Relaxed structures from a DFT study of an O vacancy near the interface of amorphous Al2O3 on amorphous InGa3Zn2O8

They can include metastable forms and reference structures, such as a clean host or a free molecule. Learned potentials proposed many of the starting structures, and made any amorphous part.

A periodic cell (Al52Ga30In10O157Zn20, charge +2), relaxed in r2SCAN:
269
Lattice="11 0 0 0 11 0 0 0 25.3497" pbc="T T T"
Ga 8.364 3.903 0.238
O 7.874 9.389 0.222
O 0.287 9.908 0.296
In 2.525 3.901 0.444
Zn 7.553 0.336 0.722
Zn 3.615 0.67 0.68
O 5.606 7.194 0.718
Ga 9.586 9.096 0.931
Ga 5.548 5.24 0.967
Ga 3.443 7.337 1.013
O 5.801 3.197 1.219
O 3.689 5.465 1.179
O 8.944 5.461 1.166
In 10.977 6.19 1.24
O 1.518 7.723 1.205
O 8.967 2.82 1.635
O 2.996 2.283 1.681
Zn 10.912 2.88 1.696
O 0.366 1 1.768
O 3.287 10.116 1.753
Zn 1.444 9.681 1.913
O 6.256 0.349 2.188
O 8.969 10.551 2.156
O 0.777 4.471 2.329
O 9.851 7.793 2.322
Ga 6.009 2.09 2.629
O 5.997 5.508 2.814
Zn 8.285 6.411 2.755
O 3.925 7.823 2.796
Ga 10.289 0.383 3.138
O 7.239 7.997 3.127
Zn 8.639 3.683 3.277
Ga 5.607 7.278 3.36
Ga 2.789 1.996 3.456
Ga 3.839 9.876 3.475
In 7.263 10.012 3.478
O 0.35 9.822 3.598
O 4.616 2.538 3.873
Zn 4.728 4.573 3.877
O 0.915 6.72 3.907
O 7.234 2.443 3.982
Ga 10.668 8.07 3.966
Ga 1.239 4.817 4.083
O 2.828 0.342 4.165
O 9.983 1.819 4.293
O 8.704 5.245 4.305
Zn 2.766 7.141 4.314
O 5.397 9.803 4.444
O 1.724 2.944 4.579
O 3.083 5.213 4.688
O 8.57 10.671 4.995
O 2.927 8.908 5.056
Zn 1.551 10.311 5.122
Ga 8.295 1.521 5.23
O 5.149 7.235 5.192
Ga 5.475 2.469 5.559
O 5.869 4.282 5.622
O 10.002 8.005 5.652
Zn 10.708 2.88 5.822
O 0.5 4.684 5.841
Ga 4.585 8.856 5.994
O 6.653 1.219 6.227
In 7.782 5.001 6.189
Zn 4.769 5.851 6.407
O 8.759 2.88 6.507
In 2.423 3.849 6.519
Zn 10.715 6.318 6.568
O 4.03 2.421 6.742
In 9.074 9.555 6.722
O 0.515 10.281 6.706
O 4.503 10.44 7.045
O 7.044 9.157 7.277
O 0.932 2.392 7.418
Ga 6.284 10.813 7.396
O 9.135 5.788 7.486
O 1.282 7.041 7.488
Zn 1.599 0.559 7.645
O 6.269 6.004 7.682
O 3.608 5.076 7.755
O 4.165 8.039 7.82
Ga 0.797 8.73 7.784
O 8.798 0.241 8.132
Ga 4.423 1.886 8.449
In 7.962 2.196 8.437
O 10.061 8.836 8.525
Zn 2.828 6.689 8.691
Ga 3.82 9.764 8.719
O 6.08 1.11 8.778
In 6.114 7.812 8.797
O 3.092 0.744 8.91
Ga 5.386 4.816 8.927
O 1.979 9.534 8.895
O 7.069 3.965 9.098
Ga 0.301 2.671 9.151
Zn 8.741 5.056 9.184
O 9.594 3.19 9.53
O 4.462 3.27 9.662
O 1.499 3.935 9.778
O 5.391 9.653 9.751
Ga 9.507 10.894 9.833
O 0.124 0.897 9.869
Ga 9.413 7.872 9.94
O 4.771 6.258 9.992
O 7.664 7.371 10.085
Zn 1.789 0.015 10.321
O 9.905 6.165 10.447
Zn 6.282 0.162 10.621
O 1.941 6.934 10.586
O 8.146 0.959 10.664
Ga 2.982 3.324 10.724
O 9.697 9.43 11.042
In 0.673 5.383 11.184
O 2.865 9.812 11.33
O 2.418 1.739 11.495
In 9.174 2.56 11.623
Zn 7.875 6.147 11.646
Ga 4.359 6.201 11.778
Ga 2.088 8.274 11.859
O 3.374 4.583 12.028
O 0.008 3.537 12.106
O 5.29 1 12.188
O 8.1 4.304 12.166
Zn 3.576 0.178 12.471
O 6.034 6.43 12.568
Ga 1.036 1.611 12.758
O 10.246 1.161 12.934
O 3.479 7.484 12.852
Ga 9.723 9.014 12.875
O 8.519 7.591 12.98
O 0.548 8.355 13.041
Ga 6.162 2.116 13.24
O 0.662 5.702 13.352
Ga 6.709 7.938 13.438
O 1.9 0.119 13.504
O 6.786 9.734 13.625
O 7.894 2.192 13.73
Zn 3.574 3.807 13.782
O 5.628 3.718 13.911
Al 8.052 4.044 13.894
Al 0.223 4.095 13.857
O 1.536 2.867 14.015
Al 0.582 7.129 14.351
O 9.6 10 14.471
O 9.645 3.915 14.589
Al 3.696 7.495 14.644
Ga 9.517 0.979 14.661
O 7.535 5.465 14.839
O 3.93 5.651 14.78
Al 5.717 5.418 14.936
O 5.674 7.366 15.007
O 3.387 9.292 15.028
Al 2.046 10.52 15.115
O 2.023 6.983 15.344
Al 7.309 9.982 15.267
O 10.222 7.335 15.463
O 3.144 3.539 15.705
Al 1.535 2.539 15.849
Al 2.366 5.274 15.786
O 8.123 0.426 15.887
O 10.653 1.93 15.929
O 0.778 4.362 15.86
Al 8.587 6.607 15.933
O 2.395 0.991 16.038
O 8.114 8.48 15.979
Al 10.018 9.051 16.043
O 0.732 9.715 16.014
O 5.862 9.747 16.289
Al 9.895 3.619 16.404
O 5.692 4.527 16.6
Al 4.188 9.468 16.602
Al 6.284 8.036 16.829
O 8.083 2.959 16.883
O 9.14 5.198 16.927
Al 4.187 3.808 17.079
O 4.361 7.77 17.149
O 7.138 6.494 17.183
Al 7.37 4.583 17.307
Al 7.944 1.289 17.444
O 2.899 5.236 17.563
O 3.051 10.248 17.594
Al 1.303 9.658 17.736
O 1.651 2.613 17.774
Al 2.809 1.078 17.927
O 4.344 2.298 17.862
O 10.309 9.143 18.037
O 10.427 3.483 18.21
Al 3.103 7.04 18.173
O 1.598 7.975 18.166
O 6.527 0.645 18.282
O 9.405 0.845 18.421
Al 1.27 4.302 18.43
O 1.022 0.239 18.537
Al 10.989 1.798 18.512
O 0.309 5.753 18.518
O 6.898 8.589 18.453
Al 9.585 5.094 18.925
Al 10.947 7.453 18.927
Al 7.455 6.948 18.973
O 7.662 4.818 19.064
O 9.198 6.927 19.074
Al 5.247 1.62 19.274
Al 9.546 10.278 19.309
Al 6.458 10.11 19.384
O 3.521 0.917 19.656
O 4.835 9.365 19.701
O 3.605 6.773 19.798
O 2.016 4.251 20.089
O 6.117 6.477 20.062
O 0.588 1.92 20.21
O 6.127 2.953 20.155
O 8.061 10.099 20.198
Al 1.101 0.168 20.455
Al 6.327 4.738 20.527
O 5.853 0.509 20.635
O 9.936 4.755 20.646
O 0.366 7.514 20.64
O 2.203 9.748 20.566
Al 5.063 7.849 20.681
O 10.549 10.349 20.729
Al 3.877 10.467 20.699
Al 3.069 5.505 20.877
Al 1.396 3.026 21.271
O 4.503 4.61 21.392
Al 6.715 1.848 21.514
Al 0.162 5.87 21.542
Al 1.855 8.176 21.555
O 6.401 8.585 21.637
O 3.707 8.221 21.893
Al 7.734 9.609 21.888
O 8.396 2.374 21.986
O 7.337 4.916 22.034
O 1.913 6.256 21.961
O 1.125 0.435 22.242
Al 9.031 4.25 22.152
O 2.796 2.471 22.256
O 0.472 3.969 22.401
O 4.024 10.95 22.484
Al 10.739 10.206 22.579
Al 4.247 3.411 22.678
O 9.887 6.072 22.75
O 9.222 9.08 22.702
O 7.225 0.132 22.85
O 5.741 2.482 22.86
O 0.932 8.859 23.035
Al 2.59 0.842 23.05
O 5.107 6.405 23.398
Al 8.568 1.388 23.481
Al 6.682 5.78 23.453
Al 4.306 7.92 23.506
Al 5.489 10.823 23.533
Al 9.335 7.499 23.552
O 10.069 0.493 23.871
O 9.341 3.805 23.965
Al 0.105 3.973 24.095
O 7.675 7.127 24.06
O 5.471 9.161 24.151
O 4.116 3.5 24.436
O 2.968 8.02 24.648
O 2.168 0.554 24.698
Al 5.777 2.617 24.782
O 6.697 4.588 24.833
Al 1.141 8.403 24.79
O 5.193 0.881 24.91
O 7.609 1.933 24.88
O 0.989 5.179 25.004
O 10.357 7.717 24.988
O 0.576 2.603 25.102
Al 6.662 8.21 25.077
Al 0.465 0.759 25.247

A periodic cell (Al52Ga30In10O157Zn20, charge +2), relaxed in r2SCAN:
269
Lattice="11 0 0 0 11 0 0 0 25.3497" pbc="T T T"
Ga 8.37 3.922 0.232
O 7.879 9.408 0.208
O 0.289 9.921 0.282
In 2.514 3.911 0.452
Zn 7.577 0.363 0.721
Zn 3.618 0.678 0.675
O 5.59 7.199 0.661
Ga 9.59 9.112 0.924
Ga 5.543 5.246 0.962
Ga 3.45 7.349 0.993
O 5.795 3.213 1.207
O 3.686 5.477 1.165
O 8.957 5.479 1.154
In 10.993 6.205 1.247
O 1.527 7.74 1.192
O 8.976 2.838 1.621
O 2.996 2.284 1.67
Zn 10.914 2.878 1.696
O 3.287 10.108 1.722
O 0.366 1 1.771
Zn 1.437 9.707 1.911
O 8.977 10.574 2.137
O 6.259 0.364 2.17
O 0.805 4.463 2.3
O 9.856 7.813 2.314
Ga 6.017 2.106 2.617
Zn 8.294 6.422 2.749
O 6.001 5.523 2.796
O 3.936 7.82 2.772
O 7.239 8.012 3.062
Ga 10.286 0.389 3.157
Zn 8.657 3.706 3.269
Ga 2.797 1.994 3.446
Ga 5.617 7.292 3.355
Ga 3.838 9.864 3.444
In 7.265 10.021 3.454
O 0.358 9.832 3.604
O 4.619 2.546 3.854
O 7.259 2.472 3.936
Zn 4.739 4.585 3.873
O 0.896 6.707 3.851
Ga 10.674 8.079 3.961
O 2.84 0.332 4.141
Ga 1.239 4.803 4.063
O 9.99 1.846 4.296
O 8.696 5.265 4.307
Zn 2.747 7.13 4.251
O 5.4 9.753 4.397
O 1.732 2.941 4.568
O 3.078 5.22 4.661
O 8.606 10.678 4.942
O 2.918 8.884 5.013
Zn 1.578 10.319 5.135
Ga 8.281 1.528 5.195
O 5.18 7.205 5.176
Ga 5.441 2.462 5.554
O 5.853 4.269 5.613
O 10.009 8.002 5.647
O 0.482 4.689 5.806
Zn 10.659 2.909 5.861
Ga 4.573 8.815 5.954
O 6.613 1.163 6.097
In 7.759 4.996 6.19
Zn 4.741 5.846 6.404
O 8.711 2.876 6.498
In 2.406 3.84 6.498
Zn 10.69 6.304 6.563
O 4.003 2.407 6.729
In 9.074 9.566 6.693
O 0.518 10.264 6.703
O 4.471 10.41 6.971
O 7.043 9.162 7.229
Ga 6.245 10.804 7.305
O 0.916 2.462 7.452
O 9.123 5.761 7.495
O 1.246 7.006 7.514
Zn 1.464 0.591 7.709
O 3.587 5.053 7.737
O 6.253 5.976 7.673
O 4.151 7.998 7.758
Ga 0.782 8.707 7.785
O 8.831 0.259 8.065
Ga 4.373 1.877 8.443
In 7.985 2.195 8.455
O 10.041 8.851 8.525
Ga 3.788 9.735 8.637
O 6.065 1.118 8.672
Zn 2.811 6.653 8.702
In 6.105 7.799 8.758
O 3.072 0.69 8.867
Ga 5.367 4.788 8.924
O 1.974 9.455 8.916
O 7.056 3.952 9.102
Ga 0.335 2.721 9.218
Zn 8.689 5.079 9.211
O 9.606 3.207 9.543
O 0.19 0.866 9.726
O 4.437 3.251 9.657
O 5.365 9.627 9.656
Ga 9.554 10.887 9.759
O 1.556 3.935 9.911
Ga 9.375 7.891 9.945
O 4.706 6.231 9.959
O 7.644 7.363 10.057
Zn 1.816 10.986 10.315
Zn 6.271 0.152 10.455
O 9.824 6.186 10.517
O 8.163 0.942 10.571
O 1.909 6.871 10.616
Ga 3.065 3.344 10.866
O 9.73 9.455 11.019
In 0.583 5.371 11.203
O 2.849 9.766 11.327
O 2.455 1.72 11.507
In 9.104 2.536 11.648
Zn 7.862 6.162 11.744
Ga 4.412 6.236 11.769
Ga 2.069 8.238 11.845
O 5.339 0.832 12.044
O 10.873 3.551 12.082
O 7.977 4.276 12.25
O 3.67 4.521 12.185
Zn 3.628 0.128 12.423
O 6.061 6.791 12.393
O 10.373 0.987 12.833
Ga 1.115 1.53 12.791
O 3.451 7.448 12.854
Ga 9.799 9.138 12.864
O 8.458 7.83 13.015
O 0.546 8.348 13.049
Ga 6.435 1.254 13.396
O 0.534 5.664 13.371
Ga 6.676 8.209 13.387
O 2.024 0.078 13.53
O 8.142 1.883 13.612
Al 0.044 4.043 13.82
O 6.745 10.136 13.764
Zn 4.279 3.829 13.899
O 1.322 2.825 14.044
Al 7.731 3.833 13.951
O 6.001 2.997 14.076
Al 0.563 7.101 14.338
O 9.609 10.022 14.516
Ga 9.589 0.986 14.612
O 9.468 3.857 14.618
Al 3.723 7.513 14.613
O 7.405 5.449 14.847
O 4.169 5.722 14.937
O 5.727 7.658 14.978
O 3.427 9.273 15.065
Al 2.097 10.511 15.148
O 2.06 6.914 15.251
Al 7.361 10.072 15.409
O 10.202 7.335 15.457
O 3.181 3.55 15.591
Al 5.83 5.899 15.591
Al 2.386 5.22 15.712
Al 1.503 2.539 15.815
O 0.763 4.36 15.913
Al 8.581 6.567 15.857
O 8.196 0.466 15.979
O 2.386 1.002 16.047
O 10.641 1.918 15.977
O 8.125 8.536 16.05
O 0.766 9.689 16.015
Al 10.046 9.06 16.06
Al 9.866 3.605 16.4
O 5.895 9.857 16.425
Al 4.22 9.452 16.635
O 5.677 4.503 16.8
O 9.072 5.201 16.93
O 8.082 2.933 16.967
Al 6.408 8.217 16.95
Al 4.139 3.749 17.066
O 7.001 6.527 17.063
O 4.434 7.751 17.172
Al 7.377 4.495 17.388
Al 7.972 1.276 17.531
O 2.894 5.216 17.52
O 3.057 10.242 17.583
Al 1.321 9.657 17.745
O 4.34 2.238 17.833
O 1.673 2.633 17.756
Al 2.803 1.072 17.92
Al 3.12 7.018 18.147
O 1.621 7.963 18.137
O 10.337 9.154 18.051
O 10.424 3.502 18.207
O 6.558 0.636 18.363
Al 1.266 4.325 18.363
O 1.042 0.251 18.526
O 9.44 0.858 18.475
Al 0.008 1.813 18.493
O 0.302 5.774 18.488
O 6.971 8.576 18.576
Al 9.612 5.114 18.919
Al 10.956 7.466 18.912
Al 7.452 6.896 19.041
O 9.195 6.937 19.035
O 7.649 4.902 19.087
Al 5.241 1.605 19.278
Al 9.574 10.292 19.336
Al 6.472 10.107 19.515
O 3.506 0.922 19.666
O 4.814 9.381 19.666
O 3.6 6.776 19.781
O 6.131 2.959 20.14
O 1.998 4.276 20.054
O 6.09 6.482 20.104
O 0.598 1.93 20.197
O 8.104 10.182 20.25
Al 1.119 0.186 20.45
O 2.198 9.748 20.547
Al 6.265 4.739 20.57
O 9.93 4.774 20.639
O 0.364 7.513 20.626
O 5.825 0.517 20.678
Al 5.044 7.872 20.666
O 10.585 10.34 20.739
Al 3.865 10.468 20.704
Al 3.055 5.512 20.856
Al 1.398 3.048 21.247
O 4.484 4.604 21.375
Al 6.717 1.86 21.519
Al 0.167 5.872 21.543
Al 1.848 8.189 21.546
O 6.407 8.69 21.537
O 3.708 8.254 21.877
Al 7.76 9.652 21.919
O 8.396 2.395 21.975
O 7.328 4.923 22.035
O 1.92 6.274 21.953
Al 9.024 4.264 22.143
O 1.136 0.45 22.236
O 2.788 2.491 22.247
O 0.48 3.994 22.387
O 4.011 10.96 22.487
Al 10.757 10.224 22.584
Al 4.235 3.423 22.681
O 9.883 6.081 22.742
O 9.237 9.096 22.715
O 7.232 0.165 22.863
O 5.738 2.509 22.853
O 0.938 8.868 23.028
Al 2.589 0.865 23.053
O 5.118 6.431 23.314
Al 8.583 1.431 23.484
Al 6.684 5.797 23.453
Al 4.306 7.934 23.491
Al 5.486 10.845 23.522
Al 9.345 7.51 23.554
O 10.075 0.519 23.864
O 9.345 3.802 23.95
O 7.674 7.153 24.037
Al 0.111 3.984 24.085
O 5.488 9.172 24.111
O 4.11 3.519 24.434
O 2.971 8.028 24.628
O 2.167 0.57 24.696
Al 5.773 2.633 24.778
O 6.699 4.611 24.827
Al 1.146 8.415 24.786
O 5.188 0.899 24.896
O 7.608 1.961 24.877
O 0.987 5.196 24.991
O 10.365 7.726 24.985
O 0.578 2.616 25.095
Al 6.667 8.232 25.067
Al 0.468 0.773 25.25

A periodic cell (Al52Ga30In10O157Zn20, charge +2), relaxed in r2SCAN:
269
Lattice="11 0 0 0 11 0 0 0 25.3497" pbc="T T T"
Ga 8.382 3.889 0.223
O 7.878 9.391 0.231
O 0.302 9.914 0.298
In 2.538 3.899 0.425
Zn 7.525 0.329 0.7
Zn 3.632 0.678 0.67
O 5.649 7.197 0.77
Ga 9.595 9.106 0.923
Ga 5.563 5.235 0.95
Ga 3.444 7.329 1.003
O 5.803 3.193 1.205
O 3.704 5.463 1.173
O 8.95 5.45 1.173
In 10.979 6.195 1.229
O 1.526 7.722 1.205
O 8.973 2.821 1.641
O 2.999 2.289 1.678
Zn 10.915 2.891 1.678
O 0.385 1.013 1.753
O 3.286 10.142 1.764
Zn 1.453 9.667 1.914
O 6.255 0.346 2.19
O 8.97 10.549 2.172
O 0.772 4.479 2.322
O 9.851 7.802 2.316
Ga 5.992 2.088 2.611
Zn 8.295 6.437 2.734
O 5.998 5.484 2.808
O 3.92 7.827 2.78
Ga 10.315 0.383 3.105
Zn 8.593 3.733 3.239
O 7.24 7.994 3.157
Ga 5.604 7.263 3.307
Ga 2.762 1.997 3.448
Ga 3.83 9.902 3.482
In 7.26 10.007 3.473
O 0.348 9.818 3.602
Zn 4.691 4.58 3.846
O 4.598 2.541 3.852
O 0.892 6.727 3.906
O 7.217 2.46 3.963
Ga 10.645 8.075 3.973
Ga 1.214 4.828 4.073
O 2.803 0.353 4.181
O 9.99 1.772 4.296
O 8.687 5.269 4.3
Zn 2.748 7.145 4.268
O 5.389 9.825 4.45
O 1.691 2.945 4.573
O 3.059 5.217 4.676
O 2.905 8.906 5.032
Zn 1.534 10.312 5.138
O 8.498 10.665 5.057
Ga 8.287 1.526 5.175
O 5.144 7.224 5.154
Ga 5.447 2.492 5.532
O 5.837 4.295 5.612
O 9.955 7.992 5.653
Zn 10.7 2.878 5.793
O 0.469 4.688 5.826
Ga 4.564 8.828 5.96
O 6.644 1.273 6.239
In 7.736 5.047 6.161
Zn 4.719 5.866 6.385
O 8.757 2.88 6.452
In 2.376 3.856 6.508
Zn 10.666 6.303 6.572
O 3.972 2.417 6.68
O 0.453 10.26 6.707
In 9.02 9.539 6.752
O 4.439 10.428 6.997
O 6.988 9.171 7.278
Ga 6.21 10.815 7.31
O 0.857 2.424 7.465
O 9.111 5.707 7.504
O 1.242 7.01 7.491
Zn 1.441 0.571 7.679
O 3.569 5.076 7.737
O 6.228 6.002 7.668
O 4.115 8.011 7.774
Ga 0.74 8.696 7.781
O 8.676 0.254 8.342
In 7.894 2.237 8.293
Ga 4.306 1.867 8.382
O 10 8.778 8.486
Ga 3.719 9.728 8.643
O 5.999 1.127 8.705
Zn 2.771 6.66 8.721
In 6.05 7.791 8.805
O 3.005 0.696 8.856
Ga 5.309 4.8 8.896
O 1.905 9.469 8.928
O 6.995 3.939 9.07
Ga 0.234 2.675 9.217
Zn 8.649 5.029 9.21
O 9.476 3.077 9.596
O 4.371 3.238 9.587
O 5.255 9.614 9.712
O 1.444 3.95 9.825
O 0.084 0.875 9.886
Ga 9.36 7.883 9.942
O 4.723 6.233 9.988
Ga 9.443 10.913 9.988
O 7.617 7.418 10.083
Zn 1.759 10.973 10.34
Zn 6.07 0.17 10.398
O 9.805 6.155 10.456
O 1.895 6.88 10.61
Ga 2.943 3.343 10.739
O 9.79 9.413 11.044
O 7.915 0.663 11.103
In 0.563 5.4 11.235
O 2.879 9.788 11.328
O 2.446 1.713 11.473
In 9.182 2.577 11.733
Zn 7.934 6.151 11.689
Ga 4.457 6.145 11.822
Ga 2.139 8.23 11.867
O 3.775 4.369 12.047
O 10.991 3.551 12.105
O 8.094 4.285 12.199
O 5.319 1.12 12.279
Zn 3.608 0.16 12.465
O 6.13 6.577 12.473
O 10.311 1.05 12.832
Ga 1.087 1.557 12.77
O 3.519 7.423 12.841
Ga 7.038 0.604 12.856
Zn 4.94 3.075 12.902
O 8.563 7.745 12.942
Ga 9.872 9.076 12.903
O 0.618 8.334 13.066
O 0.538 5.688 13.368
O 1.959 0.069 13.498
Ga 6.823 7.947 13.507
O 8.018 1.906 13.675
O 6.885 9.955 13.703
Al 7.861 3.984 13.939
Al 0.158 4.059 13.914
O 1.36 2.769 14.056
O 6.082 3.862 14.111
Al 0.599 7.098 14.387
O 9.676 10.048 14.487
O 9.532 3.78 14.592
Ga 9.589 1.038 14.671
Al 3.743 7.476 14.651
O 7.634 5.627 14.824
O 4.079 5.718 14.862
Al 5.805 5.409 15.036
O 5.763 7.509 14.988
O 3.43 9.277 15.032
Al 2.091 10.51 15.123
O 2.071 6.924 15.291
Al 7.357 10.039 15.443
O 10.253 7.37 15.495
Al 2.489 5.181 15.635
O 3.177 3.507 15.659
Al 1.608 2.544 15.821
O 0.776 4.371 15.808
O 8.227 0.427 15.991
O 2.424 0.969 16.048
O 10.665 1.904 16.011
Al 8.636 6.622 15.969
O 8.153 8.524 15.989
O 0.788 9.706 16.026
Al 10.07 9.089 16.066
O 5.879 9.783 16.345
Al 9.903 3.602 16.415
Al 4.206 9.462 16.617
O 5.74 4.549 16.704
O 8.104 2.972 16.943
O 9.171 5.198 16.949
Al 6.303 8.047 16.861
Al 4.219 3.763 17.008
O 4.405 7.766 17.145
O 7.179 6.522 17.207
Al 7.408 4.589 17.37
Al 7.999 1.316 17.512
O 2.906 5.219 17.515
O 3.091 10.246 17.62
Al 1.349 9.664 17.749
O 4.377 2.274 17.844
O 1.683 2.611 17.767
Al 2.843 1.087 17.919
O 10.341 9.164 18.045
Al 3.119 6.992 18.122
O 10.468 3.5 18.214
O 1.634 7.975 18.153
O 6.569 0.659 18.313
Al 1.34 4.328 18.371
O 1.056 0.24 18.547
O 9.443 0.871 18.492
Al 0.038 1.813 18.493
O 0.353 5.764 18.533
O 6.936 8.611 18.471
Al 9.644 5.1 18.926
Al 10.991 7.463 18.92
Al 7.5 6.966 18.993
O 7.706 4.849 19.109
O 9.243 6.942 19.074
Al 5.269 1.635 19.271
Al 9.578 10.288 19.328
Al 6.493 10.133 19.399
O 3.548 0.936 19.665
O 4.873 9.389 19.714
O 3.635 6.779 19.762
O 2.059 4.258 20.063
O 6.152 6.504 20.076
O 0.622 1.923 20.21
O 6.143 2.979 20.151
O 8.091 10.1 20.223
Al 1.127 0.179 20.456
Al 6.354 4.763 20.525
O 0.392 7.531 20.639
O 2.236 9.758 20.576
O 5.882 0.533 20.654
O 9.967 4.764 20.654
Al 5.083 7.864 20.668
O 10.583 10.343 20.743
Al 3.902 10.49 20.697
Al 3.098 5.518 20.847
Al 1.433 3.046 21.243
O 4.534 4.645 21.404
Al 6.732 1.884 21.503
Al 0.193 5.879 21.531
Al 1.881 8.181 21.546
O 6.408 8.591 21.67
O 1.943 6.259 21.943
O 3.732 8.198 21.89
Al 7.753 9.606 21.904
O 8.413 2.378 21.992
O 7.36 4.925 22.041
Al 9.054 4.258 22.146
O 2.825 2.478 22.244
O 1.148 0.435 22.25
O 0.515 3.976 22.394
O 4.046 10.948 22.49
Al 10.768 10.204 22.577
Al 4.266 3.428 22.668
O 9.246 9.082 22.713
O 9.925 6.078 22.753
O 7.252 0.117 22.881
O 5.761 2.498 22.86
Al 2.614 0.854 23.042
O 0.956 8.857 23.037
Al 8.581 1.374 23.475
Al 6.706 5.782 23.458
O 5.13 6.409 23.477
Al 9.359 7.5 23.549
Al 4.323 7.922 23.504
Al 5.511 10.814 23.53
O 10.089 0.496 23.874
O 9.367 3.821 23.961
Al 0.131 3.988 24.079
O 7.702 7.125 24.069
O 5.477 9.16 24.173
O 4.131 3.501 24.43
O 2.19 0.569 24.694
O 2.983 8.024 24.651
Al 5.794 2.621 24.767
O 6.718 4.583 24.832
Al 1.155 8.406 24.786
O 5.225 0.878 24.912
O 7.633 1.943 24.878
O 1.008 5.191 25.001
O 10.37 7.723 24.993
O 0.594 2.618 25.096
Al 6.674 8.201 25.079
Al 0.485 0.768 25.23
